Relaxed structures: AuTc on amorphous ZrO2

The learned potential PET-MAD made the oxide and the electrode by melting and quenching. DFT then relaxed the atoms toward forces of 0.1 eV/Å.

A periodic stack of oxide and electrode (Au39O84Tc39Zr42), relaxed in r2SCAN:
204
Lattice="10.5 0 0 0 10.5 0 0 0 27.175" pbc="T T T"
Zr 1.221 2.832 0.061
Zr 1.213 8.441 0.146
O 10.214 9.653 0.146
Zr 8.862 0.642 0.312
O 2.538 4.38 0.59
Zr 8.986 5.851 0.592
Zr 6.614 3.168 0.656
O 2.861 6.882 0.946
O 5.045 9.894 0.9
O 2.49 1.463 0.961
O 0.165 6.868 1.008
O 5.529 7.304 1.131
O 10.492 4.247 1.182
O 10.415 1.686 1.522
O 2.306 9.407 1.549
O 7.786 9.742 1.647
O 7.849 4.555 1.742
O 5.116 4.666 1.677
O 5.261 2.042 1.764
O 7.801 1.806 1.906
Zr 1.52 5.57 1.99
O 8.243 7.061 2.109
Zr 3.93 8.281 2.117
Zr 6.25 0.333 2.514
Zr 1.493 0.636 2.567
Zr 6.493 6.123 2.705
Zr 9.404 2.943 2.927
O 10.486 9.556 3.231
Zr 4.564 3.392 3.261
O 2.705 4.564 3.346
O 2.024 7.131 3.409
Zr 8.636 8.656 3.353
O 4.67 6.916 3.519
O 4.863 9.541 3.531
O 3.017 2.002 3.584
O 10.252 4.67 3.739
O 0.518 1.975 3.983
O 6.218 4.52 4.032
O 2.393 10.098 4.053
O 5.476 1.618 4.213
O 7.428 10.13 4.166
O 7.029 7.503 4.252
O 8.545 2.158 4.625
O 9.912 7.422 4.811
Zr 1.143 8.616 4.818
Zr 3.29 6.126 4.938
Zr 3.759 0.645 5.044
Zr 1.913 3.369 5.058
Zr 5.411 8.3 5.197
O 4.013 4.086 5.315
O 3.199 8.139 5.542
Zr 9.97 5.46 5.597
Zr 6.995 1.126 5.69
O 1.603 5.437 5.72
Zr 10.147 1.388 5.971
O 0.524 10.095 5.971
O 2.503 1.754 6.135
O 0.153 3.399 6.148
Zr 6.176 4.665 6.115
O 8.082 5.17 6.059
O 5.112 6.461 6.074
O 5.364 10.201 6.07
O 6.265 2.743 6.611
O 8.526 0.592 6.775
Au 0.788 7.204 8.476
Au 2.418 2.123 8.594
Au 1.32 9.948 8.562
Au 4.927 10.394 8.746
Au 5.127 2.713 8.762
Au 3.568 7.837 8.887
Au 10.208 1.855 8.986
Au 0.201 4.626 9.049
Au 7.669 0.724 9.147
Au 2.937 5.016 9.249
Au 8.398 6.218 9.231
Au 5.66 5.368 9.33
Au 6.375 8.12 9.299
Au 9.174 8.865 9.301
Au 7.934 3.539 9.381
Au 3.11 10.174 10.724
Tc 3.553 2.703 11.023
Au 5.939 1.427 11.146
Tc 1.279 2.985 11.148
Au 0.349 0.225 11.151
Au 1.234 8.055 11.158
Tc 3.902 7.179 11.596
Tc 8.671 2.042 11.727
Au 9.539 4.625 11.731
Tc 1.681 5.455 11.772
Tc 9.039 7.345 11.75
Au 8.173 9.92 11.789
Tc 4.237 4.856 11.928
Tc 6.586 6.54 11.868
Au 5.543 9.333 11.871
Tc 6.745 3.932 11.958
Tc 2.523 1 12.953
Tc 0.043 2.06 13.34
Tc 2.992 8.91 13.348
Tc 4.77 2.602 13.405
Tc 10.487 9.271 13.379
Tc 0.253 6.727 13.473
Tc 6.441 0.798 13.683
Au 2.208 3.61 13.662
Tc 2.922 6.247 13.843
Tc 5.385 7.5 13.784
Tc 8.039 5.67 13.866
Tc 7.84 3.046 13.965
Tc 8.324 8.165 14.012
Tc 5.541 5.04 14.124
Tc 8.813 0.537 14.321
Tc 10.174 4.276 14.467
Tc 4.285 0.174 14.658
Tc 1.303 0.458 15.045
Tc 1.328 8.297 15.307
Tc 3.674 4.473 15.725
Au 6.591 9.421 15.664
Tc 3.14 1.935 15.825
Tc 9.767 6.607 15.782
Au 5.934 2.837 15.893
Tc 9.588 9.206 15.895
Au 3.917 8.177 15.954
Tc 10.225 2.071 16.08
Tc 8.39 4.186 16.18
Au 6.952 6.651 16.209
Tc 1.977 6.111 16.432
Tc 7.91 1.235 16.58
Tc 0.323 4.389 16.975
Au 4.912 0.467 17.46
Tc 4.701 5.83 17.463
Au 2.342 9.926 17.625
Au 0.458 7.782 18.033
Au 1.614 2.05 18.167
Au 4.363 3.028 18.152
Au 5.626 8.434 18.25
Au 10.141 0.055 18.28
Tc 3.142 7.247 18.412
Au 8.344 8.219 18.423
Tc 7.382 0.138 18.49
Au 9.132 2.793 18.589
Au 6.638 4.428 18.595
Au 9.028 5.648 18.576
Au 2.32 4.688 18.777
O 7.4 0.878 20.212
O 2.667 7.669 20.35
O 2.747 0.804 20.882
O 1.134 4.17 20.994
O 9.651 2.471 21.141
Zr 1.225 2.072 21.325
Zr 9.666 4.664 21.296
O 3.928 5.275 21.261
O 6.457 7.039 21.255
O 4.711 9.923 21.273
O 10.442 6.576 21.353
O 0.65 9.887 21.444
O 7.73 4.187 21.541
Zr 5.862 5.182 21.533
Zr 2.144 6.008 21.516
O 5.7 2.802 21.605
Zr 2.679 9.328 21.565
Zr 7.657 2.054 21.749
Zr 4.438 1.372 22.136
O 2.913 2.844 22.191
Zr 6.033 8.708 22.203
Zr 10.108 8.416 22.279
O 8.199 9.11 22.287
O 6.414 0.433 22.916
O 4.226 8.059 22.938
O 1.624 7.805 22.951
O 9.929 4.464 23.293
O 0.883 2.023 23.442
O 2.047 5.25 23.44
O 2.735 10.259 23.492
O 8.583 1.619 23.648
O 5.919 5.461 23.56
O 9.331 7.027 23.864
O 4.44 2.297 23.998
Zr 2.558 3.344 24.114
O 10.044 9.71 24.107
Zr 7.983 10.168 24.085
O 6.775 8.289 24.345
O 7.618 4.007 24.447
Zr 0.469 5.926 24.525
Zr 3.257 8.384 24.63
Zr 1.08 0.394 24.66
Zr 7.651 6.243 24.689
Zr 9.379 3.11 24.838
Zr 5.658 3.684 24.794
O 0.88 3.961 25.447
O 3.837 4.518 25.357
O 4.73 9.829 25.486
O 1.611 7.247 25.618
O 2.48 1.887 25.676
O 9.316 5.322 25.81
O 4.543 7.298 25.894
O 10.375 1.522 26.014
O 2.219 9.752 26
O 7.571 10.203 26.118
O 5.437 2.189 26.38
O 6.158 4.798 26.508
O 7.636 7.102 26.549
Zr 6.126 8.601 26.547
Zr 4 0.794 26.677
O 8.213 2.564 26.658
Zr 4.216 5.579 27.072

A periodic stack of oxide and electrode (Au39O84Tc39Zr42), relaxed in r2SCAN:
204
Lattice="10.5 0 0 0 10.5 0 0 0 27.4611" pbc="T T T"
Zr 6.303 8.392 0.212
Zr 7.624 1.748 0.423
Zr 3.739 10.45 0.466
Zr 3.386 3.34 0.735
O 0.037 5.227 0.899
O 6.756 10.418 0.881
O 7.01 3.683 1.023
O 5.622 6.583 1.214
Zr 9.548 6.834 1.214
O 1.529 2.604 1.32
O 9.399 2.679 1.403
O 4.572 8.861 1.405
O 1.945 10.204 1.42
O 7.806 8.215 1.685
O 4.322 1.546 1.808
O 2.08 7.448 1.839
O 10.024 0.054 1.938
O 3.745 4.782 2.103
Zr 3.936 7.125 2.422
O 8.356 5.637 2.52
O 7.436 1.572 2.625
Zr 8.088 9.966 2.573
Zr 0.514 1.825 2.828
Zr 7.949 3.628 2.882
Zr 1.29 8.873 3.046
O 9.997 7.713 3.129
Zr 5.438 1.226 3.606
O 5.853 3.326 3.838
O 3.253 8.669 3.775
O 6.366 9.946 3.76
O 9.77 3.076 3.873
O 1.094 0.268 4.035
O 2.206 2.879 4.029
Zr 3.67 4.385 4.09
O 4.916 6.248 4.201
O 2.339 5.867 4.269
Zr 8.644 6.579 4.307
O 8.914 10.095 4.486
O 7.911 4.591 4.788
O 3.871 0.771 4.895
O 7.343 7.687 5.337
O 1.101 8.47 5.323
O 10.073 5.904 5.489
O 6.516 1.366 5.557
Zr 3.32 9.375 5.669
O 4.159 3.377 5.834
Zr 9.901 3.747 5.8
Zr 7.225 9.954 5.772
Zr 2.496 2.076 5.911
Zr 6.439 3.468 5.923
Zr 0.022 10.315 5.9
O 0.332 1.884 6.031
Zr 1.569 6.408 5.969
Zr 5.451 6.965 5.997
O 5.31 9.098 6.206
O 1.41 4.312 6.379
O 3.402 7.32 6.395
O 2.052 0.116 6.643
O 8.304 3.16 6.803
O 5.989 5.237 6.767
O 8.857 10.002 6.981
Au 0.079 7.7 8.364
Au 0.837 4.824 8.583
Au 3.595 1.745 8.933
Au 8.772 3.359 8.942
Au 3.556 4.469 9.157
Au 6.293 7.415 9.208
Au 4.992 9.854 9.234
Au 6.475 1.763 9.342
Au 0.822 2.134 9.271
Au 3.491 7.22 9.305
Au 6.303 4.649 9.365
Au 2.115 9.631 9.385
Au 8.006 9.638 9.646
Au 8.726 6.385 10.098
Tc 1.064 6.676 10.633
Tc 10.268 8.824 10.875
Tc 9.018 1.438 11.005
Tc 10.492 4.336 11.103
Au 1.048 0.548 11.539
Au 2.468 2.965 11.543
Tc 8.063 3.825 11.487
Au 5.264 3.123 11.579
Tc 3.236 5.692 11.615
Au 6.5 0.232 11.732
Au 3.747 0.353 11.705
Au 5.166 8.246 11.684
Tc 6.461 5.791 11.928
Tc 2.389 8.372 12.204
Tc 8.06 7.834 12.418
Tc 9.161 10.211 12.717
Tc 10.389 2.657 12.886
Tc 0.173 7.559 12.941
Tc 1.339 5.175 13.008
Tc 8.933 5.606 13.01
Tc 7.695 2.12 13.251
Tc 4.027 6.562 13.683
Tc 3.793 3.95 13.765
Tc 6.346 4.362 13.824
Tc 2.422 1.348 13.96
Tc 5.15 1.508 14.051
Tc 4.389 9.482 14.053
Tc 0.823 9.994 14.122
Tc 6.255 7.423 14.155
Tc 7.017 9.931 14.336
Tc 2.136 7.939 14.712
Tc 9.37 1.041 15.039
Au 9.101 8.356 15.022
Tc 1.417 3.343 15.057
Au 9.149 3.715 15.059
Au 0.172 6.027 15.373
Au 7.863 5.923 15.796
Tc 3.774 2.436 15.904
Tc 2.934 5.419 15.864
Au 6.76 2.488 15.988
Tc 5.235 5.101 15.999
Tc 2.81 10.097 16.029
Tc 5.253 0.168 16.132
Tc 4.408 7.941 16.131
Tc 6.701 8.325 16.496
Tc 1.126 1.451 16.74
Tc 0.306 9.665 16.668
Tc 8.168 10.398 16.698
Au 1.655 7.256 17.443
Tc 1.28 4.343 17.463
Au 9.246 2.784 17.678
Au 3.962 3.838 18.337
Au 9.479 5.456 18.281
Au 3.622 1.181 18.407
Au 6.758 3.784 18.46
Au 6.854 6.426 18.463
Au 4.098 6.499 18.503
Au 6.497 1.074 18.591
Au 4.66 9.142 18.614
Au 9.928 8.106 18.793
Au 9.798 0.441 18.945
Tc 1.34 2.65 18.862
Au 1.86 9.613 18.912
Au 7.408 9.028 19.056
O 2.15 6.338 20.664
O 0.66 3.347 20.753
O 4.787 3.756 20.994
O 3.391 9.471 21.021
O 8.053 2.299 21.063
O 9.572 6.69 21.16
Zr 0.514 5.372 21.299
O 7.314 8.777 21.377
Zr 7.544 0.213 21.623
O 9.674 0.286 21.694
O 5.738 1.11 21.822
Zr 3.194 7.582 21.775
Zr 6.498 3.442 21.857
Zr 9.834 2.464 22.05
O 2.786 2.021 22.293
Zr 3.897 0.386 22.381
Zr 8.084 7.149 22.402
Zr 3.43 3.94 22.481
O 7.062 5.29 22.569
O 4.306 6.072 22.567
O 9.745 4.371 22.701
O 1.648 8.169 22.93
O 1.758 5.088 23.012
Zr 0.241 9.814 23.133
O 9.363 8.415 23.401
O 5.216 3.63 23.506
O 4.221 8.966 23.521
O 8.085 2.632 23.603
O 7.542 0.058 23.707
O 6.44 7.779 23.677
O 0.032 1.533 23.784
O 2.131 10.409 23.799
Zr 5.561 6.105 24.245
O 4.549 0.956 24.343
O 8.573 6.374 24.385
O 2.976 3.414 24.597
Zr 8.676 4.378 24.554
Zr 5.953 9.579 24.665
Zr 2.609 8.473 24.886
Zr 2.26 1.52 25.032
O 3.503 6.62 24.986
Zr 8.795 1.149 25.058
Zr 1.859 5.325 25.123
O 10.187 9.886 25.169
O 6.69 4.538 25.323
O 0.992 7.258 25.329
Zr 5.206 2.715 25.358
O 0.008 4.612 25.456
Zr 9.278 7.903 25.516
O 7.522 8.934 25.935
O 6.698 1.527 25.989
O 5.782 6.887 26.144
O 8.833 2.972 26.206
O 0.822 1.67 26.389
O 4.884 9.485 26.375
O 2.27 9.905 26.366
O 3.655 1.741 26.669
O 4.835 4.029 26.918
O 2.124 4.312 26.919
O 9.008 0.568 27.024
O 8.26 6.448 27.101
Zr 0.128 3.549 27.341
Zr 6.466 5.32 27.335
O 10.178 8.38 27.423
Zr 0.379 10.281 27.383

A periodic stack of oxide and electrode (Au39O84Tc39Zr42), relaxed in r2SCAN:
204
Lattice="10.5 0 0 0 10.5 0 0 0 27.3637" pbc="T T T"
Zr 8.176 8.836 0.013
O 4.677 9.685 0.009
O 8.984 3.744 0.074
Zr 6.52 5.745 0.071
Zr 7.827 1.974 0.238
O 3.914 2.689 0.156
Zr 1.601 5.076 0.184
Zr 3.699 7.961 0.166
O 0.503 0.491 0.47
Zr 2.017 1.853 0.748
O 5.948 1.194 0.827
O 4.75 6.199 0.777
O 8.405 0.152 0.919
O 6.653 3.807 1.084
O 2.336 6.695 1.33
O 6.635 8.481 1.316
O 8.027 6.149 1.425
O 0.054 5.624 1.573
O 1.775 3.666 1.664
O 9.38 8.527 1.813
O 3.461 0.736 1.877
Zr 5.009 2.956 1.853
Zr 8.953 4.39 2.107
Zr 5.384 10.092 2.134
Zr 9.944 0.155 2.264
O 8.768 2.193 2.293
O 4.067 8.46 2.274
Zr 0.591 7.331 2.546
O 1.072 1.484 2.823
O 1.077 9.337 2.831
O 3.876 4.313 2.937
Zr 4.015 6.408 2.938
Zr 7.638 7.631 2.945
O 6.086 6.293 3.141
O 5.568 1.653 3.255
O 6.913 9.571 3.487
Zr 2.498 0.12 3.596
O 10.216 3.778 3.715
Zr 1.765 3.468 3.796
O 7.606 4.137 3.801
O 2.035 6.707 3.9
O 9.55 6.954 3.909
O 9.358 0.319 4.243
O 3.027 2.014 4.402
Zr 8.67 2.41 4.45
O 4.29 10.076 4.492
Zr 6.392 5.418 5.028
O 4.38 6.266 4.98
O 7.297 7.547 5.048
Zr 5.005 2.01 5.227
O 7.063 1.29 5.45
Zr 7.204 9.722 5.477
O 2.011 4.346 5.574
O 1.755 10.197 5.558
O 5.463 3.821 5.715
O 9.98 2.104 5.943
Zr 2.437 6.284 5.85
Zr 9.19 6.986 5.96
Zr 10.42 0.199 6.113
O 8.144 5.309 6.18
O 9.044 9.157 6.281
O 0.557 6.79 6.456
Zr 3.786 9.649 6.452
O 5.757 9.244 6.708
O 4.215 1.103 6.808
O 3.103 7.864 6.932
Au 1.103 3.596 8.123
Au 7.325 5.318 8.309
Au 5.867 7.715 8.433
Au 3.431 2.006 8.645
Au 0.699 0.827 8.726
Au 8.851 2.993 8.918
Au 8.353 0.281 8.978
Au 0.687 7.814 8.959
Au 8.45 7.844 9.242
Au 3.346 7.127 9.571
Au 2.934 9.928 9.715
Au 5.665 0.601 9.781
Au 3.677 4.416 9.84
Au 6.284 3.244 10.365
Au 1.1 5.528 10.432
Tc 5.904 6.016 10.467
Tc 1.339 2.824 10.643
Au 8.726 5.015 10.71
Tc 10.33 9.709 10.659
Au 5.127 8.698 11.084
Tc 9.596 1.524 11.241
Tc 3.559 1.829 11.366
Au 7.757 9.612 11.52
Tc 9.857 7.364 11.66
Au 1.948 8.398 11.873
Tc 1.467 0.734 12.004
Tc 7.213 6.945 12.041
Tc 4.029 6.214 12.315
Tc 2.708 4.125 12.467
Au 5.996 1.056 12.587
Tc 0.001 3.717 12.559
Tc 5.326 4.128 12.761
Au 7.859 2.982 12.909
Tc 3.673 10.199 13.135
Tc 1.084 6.183 13.172
Tc 10.118 9.677 13.165
Tc 8.825 5.54 13.466
Tc 6.075 8.684 13.663
Tc 10.047 1.617 13.858
Tc 3.798 2.216 13.851
Tc 3.531 7.855 14.024
Tc 7.871 10.375 14.246
Tc 6.084 6.263 14.272
Tc 8.832 7.821 14.263
Tc 1.729 0.606 14.532
Tc 1.3 3.41 14.703
Tc 1.08 8.366 14.717
Tc 5.941 3.25 14.978
Au 3.655 4.95 14.954
Au 5.296 0.358 15.35
Tc 9.07 3.637 15.339
Tc 0.265 5.727 15.376
Tc 9.977 10.088 15.881
Tc 8.278 6.066 16.023
Tc 8.133 1.371 16.147
Au 5.085 7.999 16.206
Tc 7.624 8.802 16.34
Tc 0.225 1.96 16.523
Au 3.161 2.005 16.496
Au 2.766 9.661 16.52
Tc 5.837 5.373 16.661
Au 2.564 6.907 16.699
Tc 10.051 7.736 16.854
Tc 7.568 3.744 17.189
Au 1.825 4.401 17.308
Au 5.968 1.511 17.767
Tc 8.331 10.153 18.118
Au 9.743 5.059 18.206
Au 4.399 3.718 18.378
Tc 4.832 6.42 18.529
Au 7.625 6.983 18.52
Au 0.586 10.13 18.478
Au 5.655 9.185 18.608
Au 9.231 2.256 18.708
Au 3.633 0.588 18.947
Au 1.492 2.248 18.942
Au 3.024 8.41 19.096
Au 0.501 7.315 19.209
O 7.995 10.276 20.254
Zr 6.287 0.958 20.469
O 7.577 2.502 20.524
O 5.243 6.127 20.515
O 2.787 4.418 20.904
O 4.838 2.226 21.33
Zr 4.663 4.283 21.286
O 7.528 7.747 21.334
O 1.139 6.848 21.354
Zr 5.385 7.963 21.504
O 0.234 9.793 21.525
O 0.175 2.815 21.561
Zr 1.003 4.843 21.641
O 9.328 4.997 21.699
O 5.429 10.022 21.711
Zr 8.769 9.405 21.936
Zr 8.633 3.047 22.063
O 2.67 10.277 22.313
O 6.818 4.461 22.458
O 3.612 7.638 22.515
Zr 1.607 8.514 22.452
Zr 0.855 1.1 22.637
O 9.107 0.98 22.74
Zr 8.011 6.211 22.666
Zr 4.26 0.926 22.97
O 2.584 2.17 22.973
O 9.592 7.725 23.048
O 6.414 1.647 23.203
O 4.356 4.638 23.356
O 6.089 7.185 23.363
O 1.687 4.896 23.507
O 7.573 9.513 23.61
O 8.258 3.106 24.143
O 0.762 10.091 24.097
Zr 3.447 6.333 24.207
O 1.645 7.428 24.232
O 0.486 2.565 24.272
Zr 6.066 3.544 24.277
O 8.921 5.591 24.423
Zr 7.838 0.9 24.492
O 4.84 10.262 24.625
O 4.306 2.386 24.725
Zr 2.398 3.311 24.716
Zr 10.25 7.06 24.905
Zr 6.093 8.603 24.897
Zr 9.744 3.649 25.514
O 4.397 7.518 25.564
O 6.278 4.823 25.716
O 2.909 5.148 25.841
O 6.556 2.069 25.858
O 9.134 1.574 26.011
O 7.164 10.033 26.039
O 9.817 8.614 26.119
Zr 1.011 10.057 26.077
O 2.591 0.864 26.238
O 0.185 5.535 26.178
O 7.16 7.401 26.242
Zr 4.754 1.019 26.4
O 1.252 3.206 26.564
O 1.963 8.53 26.785

A periodic stack of oxide and electrode (Au39O84Tc39Zr42), relaxed in r2SCAN:
204
Lattice="10.5 0 0 0 10.5 0 0 0 27.2514" pbc="T T T"
O 3.754 1.949 0.025
Zr 6.156 5.11 0.282
Zr 2.91 6.781 0.37
Zr 7.991 8.49 0.359
O 4.062 8.5 0.506
O 1.742 10.362 0.487
Zr 9.044 3.478 0.57
O 7.714 1.724 0.703
O 0.309 2.128 0.84
O 1.14 7.66 0.991
Zr 5.643 1.699 1.104
O 10.492 4.65 1.121
O 6.53 7.226 1.133
O 9.659 9.897 1.123
O 4.425 5.771 1.303
O 9.063 7.29 1.557
O 5.484 3.635 1.711
O 4.482 0.244 1.781
O 7.672 4.76 1.838
O 7.098 9.622 1.822
O 2.418 3.405 1.868
Zr 1.077 9.325 2.166
Zr 0.261 6.158 2.342
Zr 5.171 8.857 2.252
Zr 8.543 0.63 2.522
O 2.398 6.264 2.599
O 9.034 2.67 2.715
Zr 3.739 4.573 2.809
Zr 0.813 2.538 3.028
Zr 7.549 6.678 2.986
O 6.612 1.491 3.062
O 2.919 9.063 3.188
O 0.128 0.397 3.284
Zr 6.992 3.503 3.418
O 5.509 7.371 3.572
O 9.355 5.968 3.741
O 0.546 7.976 3.731
O 2.468 1.657 3.837
O 0.913 4.392 3.83
O 4.896 3.393 4.053
O 5.373 9.937 4.179
O 6.912 5.254 4.421
O 8.412 0.335 4.535
O 7.872 7.95 4.526
Zr 2.569 7.173 4.589
Zr 3.34 0.111 4.672
O 3.487 5.34 4.765
Zr 6.519 0.874 5.218
O 0.025 2.379 5.196
O 7.253 2.859 5.4
Zr 9.704 7.302 5.374
Zr 10.342 0.318 5.479
Zr 5.92 8.177 5.52
O 3.851 8.254 5.674
O 1.731 10.238 5.726
Zr 0.442 4.296 5.811
O 1.093 6.409 5.755
O 4.518 1.425 5.884
Zr 3.978 3.522 5.888
O 9.212 5.406 6.322
O 9.801 9.04 6.254
Zr 7.192 4.838 6.433
O 6.592 9.835 6.476
O 2.124 3.726 6.688
O 6.572 6.718 6.715
O 5.324 4.268 7.011
Au 4.459 1.349 8.44
Au 9.728 0.077 8.503
Au 1.98 0.067 8.55
Au 9.78 2.88 8.652
Au 7.009 2.655 8.753
Au 6.982 10.343 8.753
Au 2.055 2.979 9.009
Au 6.867 7.576 9.084
Au 4.292 6.444 9.172
Au 9.61 7.68 9.262
Au 1.821 7.876 9.335
Au 4.428 9.217 9.364
Au 8.163 5.056 9.456
Au 4.568 3.795 9.939
Au 0.4 5.162 9.914
Au 0.551 1.038 10.789
Tc 3.342 1.263 10.872
Au 6.002 0.95 11.044
Au 8.416 2.213 11.144
Tc 6.106 5.77 11.157
Au 8.977 9.78 11.163
Tc 2.543 6.149 11.297
Tc 2.572 9.524 11.486
Tc 8.034 7.214 11.563
Tc 2.443 3.746 11.763
Tc 4.651 7.652 11.789
Tc 0.357 7.305 11.932
Tc 0.083 3.354 12.215
Tc 6.402 3.659 12.243
Tc 9.35 5.385 12.566
Au 6.73 9.288 12.606
Tc 4.373 2.395 12.817
Tc 0.5 9.496 13.046
Au 1.877 1.369 13.3
Au 4.246 5.401 13.287
Tc 4.182 10.088 13.308
Tc 9.529 1.178 13.372
Tc 2.702 7.837 13.384
Tc 1.265 5.461 13.654
Tc 6.995 5.79 13.769
Au 6.71 1.147 13.91
Tc 8.705 7.875 13.96
Tc 8.202 3.455 14.123
Tc 5.334 7.816 14.43
Tc 0.177 3.134 14.708
Tc 5.757 3.597 14.912
Tc 0.505 7.59 14.902
Tc 4 1.291 15.137
Au 2.971 3.748 15.07
Tc 9.365 5.522 15.132
Tc 2.312 9.748 15.097
Tc 10.17 10.164 15.423
Au 7.461 9.567 15.688
Tc 8.764 1.704 15.825
Tc 3.039 7.284 15.92
Tc 1.32 1.417 15.999
Tc 5.174 5.777 16.048
Tc 7.357 6.862 16.051
Tc 4.689 9.495 16.103
Tc 1.373 5.547 16.215
Tc 7.511 4.225 16.481
Au 6.116 1.411 16.761
Tc 1.236 8.802 17.299
Au 10.121 3.623 17.424
Au 9.9 6.924 17.468
Au 2.343 3.316 17.917
Au 3.559 0.806 18.003
Au 8.769 10.481 18.057
Au 5.112 3.583 18.183
Au 3.437 5.788 18.231
Tc 3.457 8.562 18.219
Au 5.925 7.127 18.393
Au 0.777 0.98 18.454
Au 7.797 2.6 18.639
Au 6.034 9.825 18.573
Au 8.161 5.463 18.808
Tc 0.445 8.751 19.431
Au 8.288 8.198 19.457
O 3.65 8.568 20.421
O 10.403 3.778 20.522
O 0.454 10.458 20.506
O 1.128 7.306 20.686
Zr 5.238 4.707 20.841
O 7.196 4.729 20.785
O 3.053 5.041 20.966
Zr 2.591 10.359 20.973
O 2.635 1.819 21.123
Zr 1.728 3.516 21.191
O 7.751 2.037 21.286
O 5.145 6.649 21.267
Zr 9.082 0.344 21.42
O 7.057 10.154 21.37
Zr 5.59 8.766 21.506
Zr 8.767 3.831 21.617
Zr 3.012 6.976 21.705
O 4.595 0.065 21.887
Zr 10.261 7.36 22.247
O 5.25 3.301 22.27
Zr 6.118 1.329 22.404
O 9.235 5.727 22.363
O 1.819 9.325 22.45
O 10.138 1.746 22.482
O 9.375 9.19 22.544
O 1.446 3.838 23.131
O 4.089 8.092 23.138
O 1.521 6.823 23.24
O 6.683 8.213 23.197
O 3.956 5.549 23.6
O 8.623 3.579 23.689
O 7.638 0.48 23.788
O 6.624 5.397 24.009
Zr 10.494 2.752 24.212
O 5.698 1.926 24.303
O 9.467 7.331 24.33
Zr 8.232 8.995 24.328
Zr 5.417 7 24.375
Zr 2.093 8.835 24.372
Zr 5.083 3.881 24.511
Zr 8.659 5.465 24.63
Zr 2.131 5.312 24.719
O 0.091 4.679 25.075
O 3.439 10.011 25.098
O 3.232 3.603 25.192
O 0.447 9.665 25.192
O 1.197 1.843 25.622
O 2.629 7.229 25.57
Zr 7.189 1.409 25.663
O 7.14 7.812 25.719
O 9.189 2.164 25.92
O 5.013 5.786 26.009
O 8.441 10.07 26.132
O 6.158 3.276 26.365
Zr 10.428 0.441 26.648
O 8.155 4.987 26.553
O 5.784 0.377 26.689
O 2.14 5.075 26.836
Zr 3.68 10.408 26.985
Zr 2.124 3.04 27.085
